Relaxed point defects in Mg2SiO4 (Imma)

Each is one defect in a periodic cell, named by the atoms that it adds and removes. Nearby atoms may have rearranged, and its site needn't be the most stable one. Unless it was free, the lattice is the bulk crystal's, which may come from another functional.

One O vacancy (Mg32O63Si16, charge +2), loosely relaxed in r2SCAN:
111
Lattice="-5.7005 0 -8.248 -5.7005 0 8.248 0 11.4393 0" pbc="T T T"
Mg -5.699 2.832 -7.939
O -5.699 8.639 -6.463
O -5.699 5.712 -6.181
O -5.699 2.963 -5.656
Si -5.699 4.533 -5.079
Si -5.699 2.128 -4.152
O -7.076 4.405 -4.178
O -4.322 4.405 -4.178
O -7.139 1.418 -4.114
O -4.259 1.416 -4.115
O -7.064 7.135 -4.077
O -4.334 7.135 -4.076
O -7.05 10.069 -4.147
O -4.349 10.069 -4.147
Mg -8.559 8.574 -3.894
Mg -2.839 8.574 -3.894
Si -5.699 7.111 -3.17
Si -5.699 10.097 -3.217
O -5.7 2.748 -2.484
O -5.699 8.613 -2.366
O -8.552 2.868 -2.305
O -2.846 2.869 -2.306
Mg -7.171 4.315 -2.106
Mg -4.228 4.316 -2.106
O -5.699 5.826 -2.123
O -5.699 11.34 -2.126
Mg -7.239 1.373 -1.998
Mg -4.16 1.373 -1.999
Mg -9.987 4.264 -2.043
Mg -1.411 4.264 -2.043
O -8.567 5.826 -2.02
O -2.832 5.826 -2.02
O -8.586 11.309 -2.02
O -2.814 11.31 -2.02
O -8.553 8.572 -1.801
O -2.845 8.572 -1.801
Si -8.554 7.084 -0.967
Si -2.845 7.084 -0.967
Si -8.555 10.047 -0.971
Si -2.844 10.048 -0.971
Mg -5.699 8.564 -0.259
O -9.914 7.123 -0.057
O -7.182 7.101 -0.077
O -4.216 7.101 -0.077
O -1.484 7.123 -0.057
O -9.929 10.022 -0.064
O -7.196 10.035 -0.063
O -4.203 10.035 -0.063
O -1.47 10.022 -0.064
O -7.182 1.412 0.049
O -4.216 1.412 0.049
O -7.15 4.244 0.001
O -4.249 4.244 0
Mg -5.699 5.711 -0.022
Mg -5.699 11.408 -0.003
O -9.966 1.342 0.116
O -1.433 1.343 0.116
O -9.914 4.291 0.075
O -1.485 4.291 0.075
Mg -5.699 2.84 0.418
Si -8.525 4.321 0.939
Si -2.874 4.321 0.939
Si -8.568 1.348 0.975
Si -2.83 1.348 0.975
O -8.527 2.837 1.784
O -2.871 2.837 1.784
O -5.699 8.559 1.769
O -8.593 0.071 2.009
O -2.806 0.071 2.009
O -8.518 5.578 1.99
O -2.881 5.578 1.991
Mg -7.106 7.149 2.046
Mg -4.293 7.149 2.046
Mg -9.954 7.165 2.04
Mg -1.444 7.165 2.04
Mg -9.865 9.858 2.011
Mg -1.534 9.859 2.011
O -5.699 0.115 2.092
O -5.7 5.576 2.086
Mg -7.103 9.947 2.058
Mg -4.296 9.947 2.058
O -8.516 8.526 2.318
O -2.883 8.526 2.318
O -5.699 2.856 2.382
Si -5.699 1.351 3.175
Si -5.699 4.359 3.186
Mg -8.488 2.879 3.882
Mg -2.91 2.879 3.883
O -7.068 1.393 4.062
O -4.33 1.393 4.062
O -7.059 4.325 4.087
O -4.339 4.325 4.087
Mg -8.512 5.749 4.122
Mg -2.886 5.749 4.122
O -7.067 10.025 4.149
O -4.331 10.025 4.148
Mg -8.547 11.433 4.1
Mg -2.851 11.435 4.1
O -7.053 7.124 4.174
O -4.345 7.124 4.175
Si -5.699 10.05 5.041
Si -5.699 7.087 5.088
O -5.699 8.586 5.905
Mg -7.108 1.479 6.15
Mg -4.291 1.479 6.15
O -5.699 11.34 6.062
O -5.699 5.832 6.151
O -5.699 2.847 6.483
Mg -5.7 8.548 7.991
Mg -5.7 11.378 8.012
Mg -5.699 5.714 8.23

One O vacancy (Mg32O63Si16, charge +1, atomic moments summing to 0.5 μB), loosely relaxed in r2SCAN:
111
Lattice="-5.7005 0 -8.248 -5.7005 0 8.248 0 11.4393 0" pbc="T T T"
Mg -5.699 2.859 -8.011
O -5.699 8.621 -6.461
O -5.699 5.653 -6.14
O -5.699 2.937 -5.907
Si -5.699 4.417 -5.065
Si -5.7 1.533 -4.99
O -7.083 1.447 -4.152
O -4.316 1.447 -4.152
O -7.064 4.344 -4.17
O -4.334 4.344 -4.17
Mg -8.556 5.729 -4.114
O -7.063 7.136 -4.067
O -4.335 7.136 -4.067
O -7.049 10.067 -4.129
O -4.351 10.067 -4.13
Mg -8.558 8.572 -3.889
Mg -2.841 8.572 -3.889
Si -5.699 7.104 -3.16
Si -5.699 10.091 -3.193
O -5.699 8.609 -2.353
O -8.554 2.864 -2.323
O -2.844 2.864 -2.323
Mg -9.976 4.269 -2.058
Mg -7.126 4.267 -2.055
Mg -4.272 4.267 -2.054
Mg -1.422 4.269 -2.058
O -5.699 5.844 -2.105
O -5.699 11.338 -2.121
Mg -7.135 1.467 -2.029
Mg -4.263 1.467 -2.029
O -8.553 5.83 -2.017
O -2.845 5.83 -2.017
O -8.556 11.331 -2.025
O -2.843 11.331 -2.025
O -5.699 2.856 -1.782
O -8.551 8.581 -1.796
O -2.848 8.581 -1.797
Si -8.549 7.088 -0.963
Si -2.849 7.087 -0.963
Si -8.544 10.068 -0.974
Si -2.854 10.068 -0.974
Mg -5.699 8.572 -0.243
O -9.914 7.126 -0.055
O -7.185 7.121 -0.063
O -4.213 7.121 -0.063
O -1.485 7.126 -0.055
O -9.923 10.033 -0.068
O -7.191 10.036 -0.057
O -4.207 10.036 -0.057
O -1.476 10.033 -0.068
Mg -5.699 5.715 -0.003
Mg -5.699 11.434 -0.001
O -9.964 1.358 0.097
O -7.209 1.387 0.076
O -4.189 1.387 0.076
O -1.434 1.358 0.098
O -9.918 4.309 0.063
O -7.188 4.308 0.063
O -4.211 4.308 0.063
O -1.48 4.309 0.063
Mg -5.699 2.859 0.246
Si -8.576 1.355 0.976
Si -2.822 1.355 0.977
Si -8.552 4.339 0.966
Si -2.846 4.339 0.966
O -8.566 2.844 1.795
O -2.832 2.844 1.795
O -5.699 8.567 1.787
O -8.615 0.081 2.024
O -2.783 0.081 2.025
O -8.551 5.595 2.024
O -2.847 5.595 2.024
Mg -9.884 9.875 2.021
Mg -1.514 9.875 2.021
O -5.699 0.102 2.099
O -5.699 5.604 2.1
Mg -9.967 7.152 2.061
Mg -7.113 7.153 2.059
Mg -4.286 7.153 2.059
Mg -1.432 7.152 2.061
Mg -7.109 9.959 2.061
Mg -4.29 9.959 2.061
O -5.699 2.86 2.327
O -8.526 8.536 2.326
O -2.873 8.536 2.326
Si -5.699 1.37 3.148
Si -5.699 4.35 3.158
Mg -8.528 2.888 3.89
Mg -2.871 2.888 3.89
O -7.069 1.404 4.045
O -4.329 1.404 4.045
Mg -8.549 0.005 4.119
Mg -2.85 0.005 4.119
O -7.059 4.32 4.068
O -4.34 4.321 4.068
Mg -8.542 5.729 4.134
O -7.061 7.12 4.185
O -4.338 7.12 4.185
O -7.07 10.03 4.161
O -4.328 10.03 4.161
Si -5.699 7.084 5.088
Si -5.699 10.057 5.051
O -5.699 8.586 5.905
O -5.699 11.34 6.077
Mg -7.125 1.478 6.154
Mg -4.273 1.478 6.154
O -5.699 5.832 6.152
O -5.699 2.854 6.455
Mg -5.699 8.554 7.993
Mg -5.699 11.396 8.049
Mg -5.699 5.715 8.246

One O vacancy (Mg64O127Si32), relaxed in r2SCAN:
223
Lattice="11.401 0 -8.248 -11.401 0 -8.248 0 11.4393 -8.248" pbc="T T T"
O -1.364 7.119 -20.561
O 1.364 7.119 -20.561
O -4.337 10.034 -20.56
O -1.364 10.03 -20.563
O 1.364 10.03 -20.563
O 4.336 10.034 -20.56
Mg -2.851 11.435 -20.621
Mg 2.85 11.435 -20.621
Mg -2.85 8.577 -20.384
Mg 2.85 8.577 -20.384
Si 0 7.081 -19.656
Si 0 10.056 -19.658
O 0 8.569 -18.828
O 0 5.823 -18.6
O -5.701 11.33 -18.599
O 0 11.312 -18.601
O 5.701 11.33 -18.599
O -2.851 5.828 -18.514
O 2.85 5.827 -18.514
O -2.851 11.33 -18.516
O 2.851 11.33 -18.516
O 0 2.86 -18.288
O -2.851 8.579 -18.29
O 2.85 8.579 -18.289
Si -2.85 7.089 -17.461
Si 2.85 7.089 -17.461
Si -8.551 10.07 -17.461
Si -2.851 10.069 -17.461
Si 2.851 10.069 -17.461
Si 8.551 10.07 -17.461
Mg -5.701 8.58 -16.731
Mg 0 8.582 -16.734
Mg 5.7 8.58 -16.731
O -4.214 7.123 -16.556
O -1.485 7.124 -16.556
O 1.485 7.123 -16.556
O 4.214 7.123 -16.556
O -9.916 10.036 -16.557
O -7.187 10.036 -16.556
O -4.215 10.036 -16.555
O -1.487 10.038 -16.555
O 1.487 10.038 -16.555
O 4.215 10.036 -16.555
O 7.187 10.036 -16.556
O 9.915 10.036 -16.556
Mg -5.699 5.72 -16.495
Mg 0 5.72 -16.496
Mg 5.699 5.72 -16.495
O -4.214 4.316 -16.435
O -1.486 4.316 -16.435
O 1.486 4.316 -16.435
O 4.214 4.316 -16.435
Mg 0 2.86 -16.259
Si -2.85 4.351 -15.53
Si 2.85 4.351 -15.53
O -2.85 2.86 -14.702
O 2.85 2.86 -14.702
O -5.701 8.58 -14.702
O 0 8.581 -14.704
O 5.7 8.58 -14.701
O -2.851 0.107 -14.477
O 2.85 0.107 -14.477
O -2.851 5.613 -14.477
O 2.85 5.612 -14.477
O 0 0.106 -14.392
O -5.698 5.611 -14.39
O 0 5.613 -14.392
O 5.698 5.611 -14.389
Mg -9.976 7.177 -14.434
Mg -7.124 7.179 -14.432
Mg -4.275 7.18 -14.434
Mg -1.426 7.181 -14.435
Mg 1.425 7.181 -14.435
Mg 4.275 7.18 -14.434
Mg 7.124 7.179 -14.432
Mg 9.976 7.177 -14.434
Mg -9.976 9.977 -14.436
Mg -7.126 9.979 -14.434
Mg -4.277 9.98 -14.433
Mg -1.426 9.981 -14.434
Mg 1.426 9.981 -14.434
Mg 4.277 9.98 -14.433
Mg 7.126 9.979 -14.434
Mg 9.975 9.977 -14.436
O -5.697 2.86 -14.163
O 0 2.86 -14.163
O 5.697 2.86 -14.163
O -8.55 8.578 -14.166
O -2.851 8.581 -14.166
O 2.851 8.581 -14.166
O 8.55 8.578 -14.166
Si -5.698 1.369 -13.334
Si 0 1.367 -13.338
Si 5.698 1.369 -13.335
Si -5.698 4.35 -13.335
Si 0 4.352 -13.338
Si 5.698 4.35 -13.335
Mg -2.846 2.86 -12.609
Mg 2.846 2.86 -12.609
O -4.333 1.404 -12.429
O -1.366 1.399 -12.435
O 1.367 1.399 -12.435
O 4.333 1.404 -12.429
O -7.062 4.316 -12.43
O -4.334 4.316 -12.429
O -1.367 4.321 -12.436
O 1.366 4.321 -12.435
O 4.333 4.316 -12.429
O 7.062 4.316 -12.43
Mg -8.55 5.718 -12.37
Mg -2.851 5.724 -12.373
Mg 2.85 5.724 -12.373
Mg 8.55 5.718 -12.37
O -7.064 7.122 -12.31
O -4.337 7.124 -12.311
O -1.364 7.129 -12.315
O 1.364 7.129 -12.315
O 4.337 7.124 -12.311
O 7.064 7.122 -12.31
O -4.337 10.037 -12.311
O -1.364 10.04 -12.313
O 1.364 10.04 -12.313
O 4.337 10.037 -12.311
Mg -2.851 8.582 -12.136
Mg 2.85 8.582 -12.136
Si -5.7 7.09 -11.406
Si 0 7.103 -11.41
Si 5.7 7.09 -11.406
Si -5.701 10.069 -11.406
Si 0 10.078 -11.408
Si 5.701 10.069 -11.406
O -8.549 2.86 -10.577
O -2.843 2.86 -10.576
O 2.843 2.86 -10.576
O 8.549 2.86 -10.577
O -5.701 8.58 -10.576
O 0 8.59 -10.58
O 5.7 8.58 -10.576
O -5.701 5.829 -10.351
O 0 5.847 -10.352
O 5.701 5.83 -10.351
O 0 11.336 -10.352
Mg -1.424 1.447 -10.307
Mg 1.424 1.447 -10.307
Mg -9.975 1.461 -10.309
Mg -7.124 1.459 -10.308
Mg -4.275 1.457 -10.307
Mg 4.276 1.457 -10.307
Mg 7.124 1.459 -10.308
Mg 9.975 1.461 -10.309
Mg -9.976 4.259 -10.309
Mg -7.124 4.26 -10.309
Mg -4.276 4.262 -10.307
Mg -1.424 4.273 -10.308
Mg 1.424 4.272 -10.308
Mg 4.275 4.262 -10.307
Mg 7.124 4.26 -10.309
Mg 9.975 4.259 -10.309
O -2.851 5.829 -10.268
O 2.851 5.829 -10.268
O -2.851 11.332 -10.267
O 2.85 11.331 -10.267
O -5.698 2.86 -10.041
O 5.698 2.86 -10.041
O -2.851 8.58 -10.042
O 2.851 8.58 -10.042
Si -2.851 7.09 -9.212
Si 2.851 7.09 -9.212
Mg 0 8.577 -8.486
Mg 0 5.716 -8.25
O -4.215 7.123 -8.307
O -1.487 7.122 -8.307
O 1.487 7.121 -8.307
O 4.215 7.123 -8.307
Mg -5.702 -0.001 -8.247
Mg 0 0.004 -8.25
Mg 5.702 -0.001 -8.247
O -9.915 1.403 -8.187
O -7.187 1.403 -8.187
O -4.218 1.404 -8.186
O -1.492 1.403 -8.182
O 1.491 1.403 -8.182
O 4.217 1.404 -8.185
O 7.187 1.403 -8.187
O 9.915 1.403 -8.187
O -4.218 4.316 -8.186
O -1.491 4.317 -8.182
O 1.491 4.317 -8.182
O 4.217 4.316 -8.186
Mg -5.703 2.86 -8.01
Mg 0 2.86 -8.016
Mg 5.703 2.86 -8.01
Si -8.551 1.369 -7.282
Si -2.857 1.369 -7.276
Si 2.857 1.369 -7.276
Si 8.551 1.369 -7.282
Si -2.856 4.351 -7.276
Si 2.856 4.351 -7.276
O 0 8.578 -6.455
O -2.857 2.86 -6.449
O 2.857 2.86 -6.449
O -2.855 0.107 -6.224
O 2.854 0.107 -6.224
O -2.855 5.613 -6.224
O 2.855 5.613 -6.224
O -5.703 0.109 -6.141
O 0 0.109 -6.144
O 5.703 0.109 -6.141
O 0 5.61 -6.144
O 0 2.86 -5.919
Si 0 1.37 -5.089
Si 0 4.349 -5.089
Mg -2.852 2.86 -4.358
Mg 2.852 2.86 -4.357
O -4.339 1.404 -4.182
O -1.364 1.404 -4.184
O 1.364 1.405 -4.184
O 4.339 1.404 -4.182
O -1.365 4.315 -4.184
O 1.364 4.315 -4.184
Mg -2.852 0.001 -4.122
Mg 2.851 0.001 -4.122
Mg 0 0 0

One interstitial O atom (Mg16O33Si8), relaxed in r2SCAN with the lattice free:
57
Lattice="-11.425 0.008 -0.001 8.5731 -5.7566 4.084 -17.1454 11.6272 0.1558" pbc="T T T"
Mg -11.435 0.119 0.123
O -9.914 1.443 0.084
O -4.215 1.453 0.097
O -15.655 4.42 0.124
O -12.919 4.446 0.147
Mg -17.16 5.843 0.078
Mg -11.406 5.859 0.108
O -15.601 10.253 0.14
O -12.938 1.536 0.157
O -18.675 10.296 0.169
Mg -5.68 2.887 0.266
Mg -11.459 2.954 0.298
Si -8.554 4.099 0.838
Si -8.544 1.26 0.943
Si -2.877 1.47 1.04
Si -14.294 4.475 1.038
O -8.515 2.703 1.751
O -14.313 2.977 1.862
O -22.877 8.833 1.926
O -17.125 8.821 1.914
Mg 1.471 -1.476 2.034
O -8.554 0.051 2.037
Mg -7.143 -1.44 2.076
Mg -4.289 -1.35 2.088
Mg -1.447 -1.375 2.059
O -5.722 0.224 2.15
O -2.869 0.207 2.087
O -14.287 5.743 2.086
Mg -15.708 7.337 2.135
O -11.419 0.244 2.186
O -17.172 5.761 2.177
O -11.405 5.792 2.214
Mg -12.864 7.349 2.154
Mg -21.494 7.506 2.249
Mg -18.52 7.487 2.209
O 2.875 -2.9 2.312
O -2.873 -2.755 2.346
O -8.57 4.879 2.261
O -11.39 3.032 2.445
O -5.739 2.995 2.404
O -20.017 6.287 2.376
Si -11.416 1.508 3.247
Si -5.723 1.485 3.214
Si -17.145 4.502 3.239
Si -11.417 4.533 3.279
Mg -8.564 3.073 3.913
Mg -14.286 3.018 3.963
O 1.375 -4.397 4.099
O -1.363 -1.404 4.137
O 1.391 -1.438 4.111
O -12.791 1.54 4.14
O -10.038 1.528 4.133
O -7.097 1.521 4.111
O -4.353 1.524 4.122
O -15.768 4.468 4.132
O -12.798 4.496 4.163
Mg -14.277 5.881 4.212
